Relaxed structures from a DFT study of interstitial C at the 1/2⟨110⟩ 60° dislocation in Cu (Fm-3m)

They can include metastable forms and reference structures, such as a clean host or a free molecule. Learned potentials proposed many of the starting structures, and made any amorphous part.

The defect in the dipole's cell (CCu630), relaxed in PBEsol with the first 414 atoms held:
631
Lattice="38.3183 0 -0.6299 1.134 24.7042 0.6525 0 0 7.559" pbc="T T T"
Cu 37.302 9.267 -0.253
Cu 34.447 11.239 -0.177
Cu 31.819 0.883 -0.057
Cu 28.772 2.868 -0.083
Cu 25.798 4.902 -0.086
Cu 22.924 6.986 -0.073
Cu 27.272 6.958 -0.053
Cu 31.613 7.018 -0.056
Cu 18.603 7.118 -0.092
Cu 35.933 7.139 -0.117
Cu 33.022 9.123 -0.106
Cu 30.176 11.139 -0.064
Cu 31.607 13.244 -0.091
Cu 36.321 1.027 0.007
Cu 33.232 2.956 -0.027
Cu 37.722 3.107 0.033
Cu 30.205 4.933 -0.049
Cu 34.618 5.036 -0.019
Cu 24.434 9.028 -0.037
Cu 28.729 9.04 -0.048
Cu 20.152 9.137 -0.045
Cu 25.911 11.092 -0.016
Cu 27.36 13.18 -0.005
Cu 30.151 17.4 0.036
Cu 1.882 7.311 0.271
Cu 33.239 19.514 0.436
Cu 31.522 23.528 0.525
Cu 34.638 21.572 0.59
Cu 36.044 23.65 0.636
Cu 2.519 1.179 0.718
Cu 0.779 5.183 0.729
Cu 37.773 19.651 0.664
Cu 39.147 21.733 0.676
Cu 3.948 3.23 0.837
Cu 36.519 17.538 0.844
Cu 7.054 1.239 0.867
Cu 38.01 13.446 0.908
Cu 8.514 3.272 1.002
Cu 5.376 5.264 1.049
Cu 36.582 11.314 0.997
Cu 35.155 15.408 1.004
Cu 26.544 2.857 1.143
Cu 14.624 5.216 1.125
Cu 9.965 5.306 1.124
Cu 38.073 7.225 1.056
Cu 35.164 9.186 1.094
Cu 33.741 13.292 1.095
Cu 29.57 0.842 1.157
Cu 34.068 0.947 1.237
Cu 31.001 2.902 1.207
Cu 23.59 4.921 1.154
Cu 28.002 4.907 1.194
Cu 32.408 4.977 1.225
Cu 20.756 7.04 1.176
Cu 25.098 6.959 1.198
Cu 29.444 6.98 1.209
Cu 33.777 7.071 1.185
Cu 16.478 7.215 1.163
Cu 8.213 7.37 1.197
Cu 12.332 7.409 1.169
Cu 26.582 9.021 1.222
Cu 22.288 9.067 1.22
Cu 30.876 9.075 1.191
Cu 18.027 9.23 1.212
Cu 13.807 9.441 1.219
Cu 9.595 9.493 1.25
Cu 28.043 11.108 1.226
Cu 32.311 11.181 1.15
Cu 29.481 13.21 1.22
Cu 30.89 15.311 1.211
Cu 32.265 17.403 1.168
Cu 35.471 3.026 1.258
Cu 36.843 5.107 1.274
Cu 5.38 9.435 1.33
Cu 6.79 11.538 1.327
Cu 15.279 11.455 1.26
Cu 11.032 11.574 1.276
Cu 8.23 13.638 1.325
Cu 12.496 13.624 1.302
Cu 9.696 15.72 1.333
Cu 6.839 17.767 1.347
Cu 3.883 19.775 1.335
Cu 2.234 23.81 1.326
Cu 4.005 7.338 1.35
Cu 2.533 11.462 1.442
Cu 3.964 13.57 1.393
Cu 1.111 15.571 1.445
Cu 5.401 15.675 1.358
Cu 2.503 17.683 1.365
Cu 8.288 19.837 1.367
Cu 5.296 21.849 1.355
Cu 9.753 21.882 1.421
Cu 6.732 23.905 1.412
Cu 1.119 9.351 1.524
Cu 30.935 19.482 1.532
Cu 32.362 21.517 1.75
Cu 0.26 1.11 1.93
Cu 35.528 19.575 1.856
Cu 36.899 21.653 1.904
Cu 33.785 23.576 1.852
Cu 38.3 23.733 1.927
Cu 1.669 3.186 1.986
Cu 38.663 17.619 2.031
Cu 4.785 1.219 2.052
Cu 9.318 1.248 2.18
Cu 6.231 3.251 2.2
Cu 3.078 5.236 2.17
Cu 38.716 11.397 2.162
Cu 37.29 15.494 2.156
Cu 34.39 17.446 2.242
Cu 10.794 3.279 2.294
Cu 37.302 9.267 2.267
Cu 34.447 11.239 2.343
Cu 35.876 13.363 2.262
Cu 28.772 2.868 2.437
Cu 25.798 4.902 2.434
Cu 7.662 5.286 2.365
Cu 12.299 5.29 2.387
Cu 22.924 6.986 2.447
Cu 18.603 7.118 2.427
Cu 35.933 7.139 2.403
Cu 14.389 7.326 2.424
Cu 10.282 7.41 2.438
Cu 33.022 9.123 2.414
Cu 31.607 13.244 2.429
Cu 33.018 15.344 2.383
Cu 31.819 0.883 2.463
Cu 36.321 1.027 2.526
Cu 33.232 2.956 2.492
Cu 30.205 4.933 2.47
Cu 34.618 5.036 2.501
Cu 27.272 6.958 2.466
Cu 31.613 7.018 2.463
Cu 6.117 7.343 2.503
Cu 24.434 9.028 2.483
Cu 28.729 9.04 2.472
Cu 20.152 9.137 2.475
Cu 15.915 9.339 2.473
Cu 7.49 9.461 2.54
Cu 11.7 9.499 2.49
Cu 25.911 11.092 2.504
Cu 30.176 11.139 2.456
Cu 13.156 11.537 2.525
Cu 27.36 13.18 2.514
Cu 37.722 3.107 2.552
Cu 4.665 11.505 2.634
Cu 8.911 11.566 2.556
Cu 6.098 13.609 2.611
Cu 10.362 13.648 2.569
Cu 7.548 15.706 2.6
Cu 30.151 17.4 2.555
Cu 4.669 17.732 2.61
Cu 9.011 17.784 2.611
Cu 1.675 19.72 2.579
Cu 6.086 19.815 2.609
Cu 3.066 21.799 2.589
Cu 7.524 21.876 2.647
Cu 4.482 23.87 2.623
Cu 3.256 9.406 2.669
Cu 1.828 13.517 2.715
Cu 3.254 15.63 2.651
Cu 8.982 23.918 2.724
Cu 1.882 7.311 2.79
Cu 33.239 19.514 2.956
Cu 31.522 23.528 3.045
Cu 34.638 21.572 3.11
Cu 2.519 1.179 3.238
Cu 0.779 5.183 3.249
Cu 37.773 19.651 3.183
Cu 39.147 21.733 3.195
Cu 36.044 23.65 3.156
Cu 7.054 1.239 3.387
Cu 3.948 3.23 3.357
Cu 38.01 13.446 3.427
Cu 36.519 17.538 3.364
Cu 8.514 3.272 3.521
Cu 36.582 11.314 3.517
Cu 35.155 15.408 3.524
Cu 14.624 5.216 3.644
Cu 5.376 5.264 3.569
Cu 9.965 5.306 3.644
Cu 38.073 7.225 3.576
Cu 35.164 9.186 3.614
Cu 33.741 13.292 3.615
Cu 29.57 0.842 3.676
Cu 26.544 2.857 3.662
Cu 31.001 2.902 3.727
Cu 23.59 4.921 3.674
Cu 28.002 4.907 3.713
Cu 32.408 4.977 3.744
Cu 20.756 7.04 3.696
Cu 25.098 6.959 3.718
Cu 29.444 6.98 3.729
Cu 33.777 7.071 3.705
Cu 16.478 7.215 3.683
Cu 8.213 7.37 3.717
Cu 12.332 7.409 3.689
Cu 26.582 9.021 3.741
Cu 22.288 9.067 3.739
Cu 30.876 9.075 3.711
Cu 18.027 9.23 3.732
Cu 13.807 9.441 3.739
Cu 28.043 11.108 3.746
Cu 32.311 11.181 3.669
Cu 29.481 13.21 3.74
Cu 30.89 15.311 3.731
Cu 32.265 17.403 3.688
Cu 34.068 0.947 3.757
Cu 35.471 3.026 3.777
Cu 36.843 5.107 3.793
Cu 5.38 9.435 3.849
Cu 9.595 9.493 3.769
Cu 6.79 11.538 3.847
Cu 15.279 11.455 3.779
Cu 11.032 11.574 3.796
Cu 8.23 13.638 3.844
Cu 12.496 13.624 3.822
Cu 2.234 23.81 3.846
Cu 4.005 7.338 3.87
Cu 3.964 13.57 3.913
Cu 5.401 15.675 3.878
Cu 9.696 15.72 3.853
Cu 2.503 17.683 3.885
Cu 6.839 17.767 3.866
Cu 3.883 19.775 3.854
Cu 8.288 19.837 3.887
Cu 5.296 21.849 3.875
Cu 9.753 21.882 3.941
Cu 6.732 23.905 3.932
Cu 1.119 9.351 4.043
Cu 2.533 11.462 3.961
Cu 1.111 15.571 3.965
Cu 30.935 19.482 4.052
Cu 32.362 21.517 4.27
Cu 0.26 1.11 4.449
Cu 35.528 19.575 4.376
Cu 36.899 21.653 4.424
Cu 33.785 23.576 4.372
Cu 38.3 23.733 4.447
Cu 1.669 3.186 4.505
Cu 38.663 17.619 4.55
Cu 4.785 1.219 4.571
Cu 9.318 1.248 4.7
Cu 6.231 3.251 4.719
Cu 3.078 5.236 4.69
Cu 38.716 11.397 4.681
Cu 37.29 15.494 4.676
Cu 10.794 3.279 4.814
Cu 37.302 9.267 4.786
Cu 35.876 13.363 4.781
Cu 34.39 17.446 4.762
Cu 7.662 5.286 4.885
Cu 12.299 5.29 4.907
Cu 18.603 7.118 4.947
Cu 35.933 7.139 4.922
Cu 14.389 7.326 4.943
Cu 33.022 9.123 4.934
Cu 34.447 11.239 4.862
Cu 31.607 13.244 4.948
Cu 33.018 15.344 4.902
Cu 31.819 0.883 4.982
Cu 36.321 1.027 5.046
Cu 28.772 2.868 4.956
Cu 33.232 2.956 5.012
Cu 25.798 4.902 4.953
Cu 30.205 4.933 4.99
Cu 34.618 5.036 5.02
Cu 22.924 6.986 4.966
Cu 27.272 6.958 4.986
Cu 31.613 7.018 4.983
Cu 6.117 7.343 5.022
Cu 10.282 7.41 4.958
Cu 24.434 9.028 5.003
Cu 28.729 9.04 4.992
Cu 20.152 9.137 4.994
Cu 15.915 9.339 4.992
Cu 11.7 9.499 5.01
Cu 25.911 11.092 5.023
Cu 30.176 11.139 4.975
Cu 13.156 11.537 5.045
Cu 27.36 13.18 5.034
Cu 37.722 3.107 5.072
Cu 7.49 9.461 5.06
Cu 8.911 11.566 5.076
Cu 6.098 13.609 5.131
Cu 10.362 13.648 5.089
Cu 7.548 15.706 5.12
Cu 30.151 17.4 5.075
Cu 4.669 17.732 5.129
Cu 9.011 17.784 5.13
Cu 1.675 19.72 5.099
Cu 6.086 19.815 5.129
Cu 3.066 21.799 5.109
Cu 4.482 23.87 5.142
Cu 3.256 9.406 5.188
Cu 4.665 11.505 5.153
Cu 1.828 13.517 5.234
Cu 3.254 15.63 5.17
Cu 7.524 21.876 5.167
Cu 8.982 23.918 5.244
Cu 1.882 7.311 5.31
Cu 33.239 19.514 5.476
Cu 34.638 21.571 5.63
Cu 31.522 23.528 5.564
Cu 37.773 19.651 5.703
Cu 39.147 21.733 5.715
Cu 36.044 23.65 5.675
Cu 2.519 1.179 5.758
Cu 0.779 5.183 5.768
Cu 7.054 1.239 5.907
Cu 3.948 3.23 5.877
Cu 38.01 13.446 5.947
Cu 36.519 17.538 5.883
Cu 8.514 3.272 6.041
Cu 36.582 11.314 6.036
Cu 35.155 15.408 6.043
Cu 5.376 5.264 6.088
Cu 38.073 7.225 6.096
Cu 35.164 9.186 6.133
Cu 33.741 13.292 6.134
Cu 29.57 0.842 6.196
Cu 26.544 2.857 6.182
Cu 31.001 2.902 6.247
Cu 23.59 4.921 6.194
Cu 28.002 4.907 6.233
Cu 14.624 5.216 6.164
Cu 9.965 5.306 6.164
Cu 20.756 7.04 6.215
Cu 25.098 6.959 6.237
Cu 29.444 6.98 6.249
Cu 33.777 7.071 6.224
Cu 16.478 7.215 6.202
Cu 8.213 7.37 6.236
Cu 12.332 7.409 6.209
Cu 30.876 9.075 6.231
Cu 32.311 11.181 6.189
Cu 32.265 17.403 6.207
Cu 34.068 0.947 6.277
Cu 35.471 3.026 6.297
Cu 32.408 4.977 6.264
Cu 36.843 5.107 6.313
Cu 26.582 9.021 6.261
Cu 22.288 9.067 6.259
Cu 18.027 9.23 6.251
Cu 13.807 9.441 6.258
Cu 9.595 9.493 6.289
Cu 28.043 11.108 6.265
Cu 15.279 11.455 6.299
Cu 11.032 11.574 6.316
Cu 29.481 13.21 6.259
Cu 12.496 13.624 6.342
Cu 30.89 15.311 6.251
Cu 4.005 7.338 6.389
Cu 5.38 9.435 6.369
Cu 6.79 11.538 6.367
Cu 3.964 13.57 6.433
Cu 8.23 13.638 6.364
Cu 5.401 15.675 6.397
Cu 9.696 15.72 6.373
Cu 2.503 17.683 6.404
Cu 6.839 17.767 6.386
Cu 3.883 19.775 6.374
Cu 8.288 19.837 6.406
Cu 5.296 21.849 6.395
Cu 2.234 23.81 6.365
Cu 2.533 11.462 6.481
Cu 1.111 15.571 6.484
Cu 9.753 21.882 6.461
Cu 6.732 23.905 6.452
Cu 1.119 9.351 6.563
Cu 30.935 19.482 6.572
Cu 32.362 21.517 6.789
Cu 35.528 19.575 6.895
Cu 36.899 21.653 6.944
Cu 33.785 23.576 6.892
Cu 0.26 1.11 6.969
Cu 1.669 3.186 7.025
Cu 38.3 23.733 6.966
Cu 4.785 1.219 7.091
Cu 38.663 17.619 7.07
Cu 9.318 1.248 7.22
Cu 6.231 3.251 7.239
Cu 3.078 5.236 7.209
Cu 38.716 11.397 7.201
Cu 37.29 15.494 7.196
Cu 10.794 3.279 7.334
Cu 35.876 13.363 7.301
Cu 34.39 17.446 7.281
Cu 7.662 5.286 7.405
Cu 12.299 5.29 7.426
Cu 33.018 15.344 7.422
Cu 6.117 7.343 7.542
Cu 14.389 7.326 7.463
Cu 10.282 7.41 7.478
Cu 15.915 9.339 7.512
Cu 11.7 9.499 7.53
Cu 7.49 9.461 7.58
Cu 13.156 11.537 7.565
Cu 8.911 11.566 7.595
Cu 10.362 13.648 7.61
Cu 7.548 15.706 7.64
Cu 4.669 17.732 7.649
Cu 1.675 19.72 7.619
Cu 6.086 19.815 7.648
Cu 3.066 21.799 7.628
Cu 3.256 9.406 7.708
Cu 4.665 11.505 7.673
Cu 6.098 13.609 7.651
Cu 3.254 15.63 7.69
Cu 9.011 17.784 7.651
Cu 7.524 21.876 7.688
Cu 4.482 23.87 7.662
Cu 1.828 13.517 7.754
Cu 8.982 23.918 7.763
Cu 18.339 0.992 -0.259
Cu 27.328 0.829 -0.153
Cu 22.847 0.864 -0.224
Cu 19.851 2.972 -0.18
Cu 24.321 2.875 -0.145
Cu 21.376 4.968 -0.12
Cu 16.904 5.122 -0.135
Cu 21.649 11.153 -0.005
Cu 23.119 13.186 0.029
Cu 28.775 15.288 0.006
Cu 20.344 15.338 0.082
Cu 24.562 15.252 0.058
Cu 21.833 17.346 0.133
Cu 25.955 17.349 0.112
Cu 19.326 19.507 0.248
Cu 24.117 19.451 0.171
Cu 28.668 19.459 0.205
Cu 25.561 21.476 0.274
Cu 21.046 21.6 0.303
Cu 22.512 23.57 0.343
Cu 30.091 21.497 0.379
Cu 27.009 23.504 0.395
Cu 20.591 0.908 1.018
Cu 16.08 1.093 0.989
Cu 11.573 1.233 0.953
Cu 25.08 0.829 1.065
Cu 22.088 2.908 1.093
Cu 17.602 3.061 1.068
Cu 13.07 3.243 1.052
Cu 19.15 5.036 1.13
Cu 23.781 11.105 1.253
Cu 19.519 11.236 1.256
Cu 20.993 13.242 1.295
Cu 25.24 13.172 1.275
Cu 16.747 13.46 1.301
Cu 22.457 15.26 1.335
Cu 26.668 15.26 1.3
Cu 18.23 15.458 1.348
Cu 13.979 15.658 1.337
Cu 23.892 17.334 1.382
Cu 19.763 17.433 1.408
Cu 28.042 17.378 1.352
Cu 15.502 17.681 1.385
Cu 11.179 17.777 1.361
Cu 26.396 19.441 1.437
Cu 21.762 19.468 1.439
Cu 17.11 19.682 1.443
Cu 12.692 19.812 1.406
Cu 23.287 21.487 1.516
Cu 18.686 21.658 1.519
Cu 14.201 21.826 1.474
Cu 11.225 23.915 1.506
Cu 27.823 21.479 1.57
Cu 24.75 23.509 1.621
Cu 20.221 23.634 1.583
Cu 15.706 23.821 1.554
Cu 29.264 23.51 1.709
Cu 13.824 1.182 2.234
Cu 22.83 0.845 2.295
Cu 18.336 1.001 2.259
Cu 19.849 2.974 2.339
Cu 15.341 3.159 2.321
Cu 27.325 0.826 2.366
Cu 24.314 2.868 2.374
Cu 21.376 4.966 2.399
Cu 16.905 5.122 2.385
Cu 21.649 11.153 2.516
Cu 17.397 11.344 2.517
Cu 23.119 13.181 2.549
Cu 28.776 15.287 2.525
Cu 18.869 13.342 2.559
Cu 14.625 13.562 2.56
Cu 24.562 15.248 2.58
Cu 20.346 15.331 2.604
Cu 16.112 15.582 2.602
Cu 11.839 15.705 2.593
Cu 21.84 17.351 2.648
Cu 25.954 17.35 2.634
Cu 13.345 17.744 2.633
Cu 10.49 19.836 2.648
Cu 17.652 17.595 2.65
Cu 24.091 19.443 2.683
Cu 28.669 19.458 2.723
Cu 19.409 19.566 2.698
Cu 14.897 19.762 2.684
Cu 16.439 21.755 2.749
Cu 11.974 21.868 2.712
Cu 20.988 21.547 2.751
Cu 25.558 21.468 2.791
Cu 17.961 23.73 2.825
Cu 13.462 23.885 2.794
Cu 30.089 21.496 2.898
Cu 22.479 23.535 2.861
Cu 27.007 23.5 2.913
Cu 20.589 0.914 3.534
Cu 16.08 1.093 3.507
Cu 11.573 1.234 3.474
Cu 25.081 0.829 3.584
Cu 22.086 2.909 3.612
Cu 17.603 3.061 3.59
Cu 13.07 3.242 3.572
Cu 19.15 5.036 3.649
Cu 23.78 11.105 3.773
Cu 19.519 11.236 3.776
Cu 20.994 13.24 3.817
Cu 25.24 13.171 3.796
Cu 16.746 13.462 3.819
Cu 26.668 15.26 3.819
Cu 22.458 15.26 3.853
Cu 18.229 15.464 3.861
Cu 13.979 15.658 3.856
Cu 23.892 17.334 3.904
Cu 19.765 17.445 3.904
Cu 28.042 17.378 3.871
Cu 15.505 17.682 3.901
Cu 11.179 17.777 3.881
Cu 21.773 19.471 3.919
Cu 17.123 19.684 3.945
Cu 12.693 19.813 3.929
Cu 26.399 19.44 3.953
Cu 23.302 21.485 4.019
Cu 18.695 21.663 3.999
Cu 14.202 21.826 3.992
Cu 11.225 23.915 4.027
Cu 27.824 21.479 4.091
Cu 24.754 23.51 4.135
Cu 20.219 23.647 4.087
Cu 15.707 23.821 4.071
Cu 29.266 23.51 4.228
Cu 22.846 0.867 4.814
Cu 18.337 0.996 4.781
Cu 13.827 1.178 4.754
Cu 15.342 3.158 4.841
Cu 27.329 0.829 4.885
Cu 24.321 2.876 4.894
Cu 19.851 2.975 4.858
Cu 21.376 4.968 4.918
Cu 16.904 5.122 4.906
Cu 21.649 11.152 5.036
Cu 17.396 11.344 5.036
Cu 28.775 15.288 5.045
Cu 23.119 13.185 5.069
Cu 18.868 13.347 5.078
Cu 14.623 13.558 5.08
Cu 20.343 15.34 5.122
Cu 24.561 15.25 5.103
Cu 16.108 15.574 5.121
Cu 11.839 15.704 5.113
Cu 21.834 17.344 5.163
Cu 25.955 17.349 5.156
Cu 17.645 17.582 5.165
Cu 13.347 17.743 5.151
Cu 24.125 19.45 5.197
Cu 19.355 19.523 5.154
Cu 28.669 19.458 5.243
Cu 10.488 19.836 5.168
Cu 14.902 19.761 5.201
Cu 21.071 21.611 5.192
Cu 11.975 21.868 5.23
Cu 25.568 21.477 5.311
Cu 16.434 21.755 5.266
Cu 17.957 23.732 5.345
Cu 13.466 23.883 5.314
Cu 30.091 21.496 5.418
Cu 27.012 23.505 5.432
Cu 22.517 23.58 5.37
Cu 16.081 1.095 6.028
Cu 11.572 1.234 5.993
Cu 25.089 0.834 6.104
Cu 20.596 0.915 6.055
Cu 22.088 2.912 6.132
Cu 17.603 3.06 6.109
Cu 13.07 3.242 6.091
Cu 19.151 5.035 6.17
Cu 23.781 11.107 6.293
Cu 19.519 11.238 6.295
Cu 20.994 13.243 6.335
Cu 25.241 13.17 6.315
Cu 16.747 13.46 6.339
Cu 26.669 15.259 6.339
Cu 22.455 15.263 6.374
Cu 18.226 15.462 6.384
Cu 13.978 15.657 6.377
Cu 19.757 17.437 6.434
Cu 23.88 17.352 6.423
Cu 28.044 17.378 6.391
Cu 15.505 17.675 6.423
Cu 11.18 17.777 6.4
Cu 12.691 19.812 6.446
Cu 26.404 19.444 6.476
Cu 21.877 19.465 6.453
Cu 17.098 19.668 6.471
C 20.249 20.526 6.506
Cu 23.33 21.514 6.548
Cu 18.66 21.669 6.542
Cu 14.199 21.824 6.512
Cu 11.226 23.915 6.546
Cu 27.827 21.481 6.611
Cu 20.233 23.646 6.614
Cu 15.708 23.819 6.592
Cu 24.764 23.526 6.657
Cu 29.264 23.511 6.748
Cu 13.827 1.179 7.273
Cu 15.342 3.159 7.362
Cu 17.397 11.344 7.557
Cu 18.868 13.345 7.598
Cu 14.623 13.557 7.599
Cu 16.108 15.572 7.643
Cu 11.838 15.704 7.633
Cu 17.642 17.574 7.699
Cu 13.345 17.743 7.672
Cu 10.488 19.837 7.687
Cu 14.898 19.76 7.722
Cu 16.43 21.754 7.79
Cu 11.975 21.868 7.751
Cu 13.466 23.883 7.833
Cu 17.957 23.73 7.866
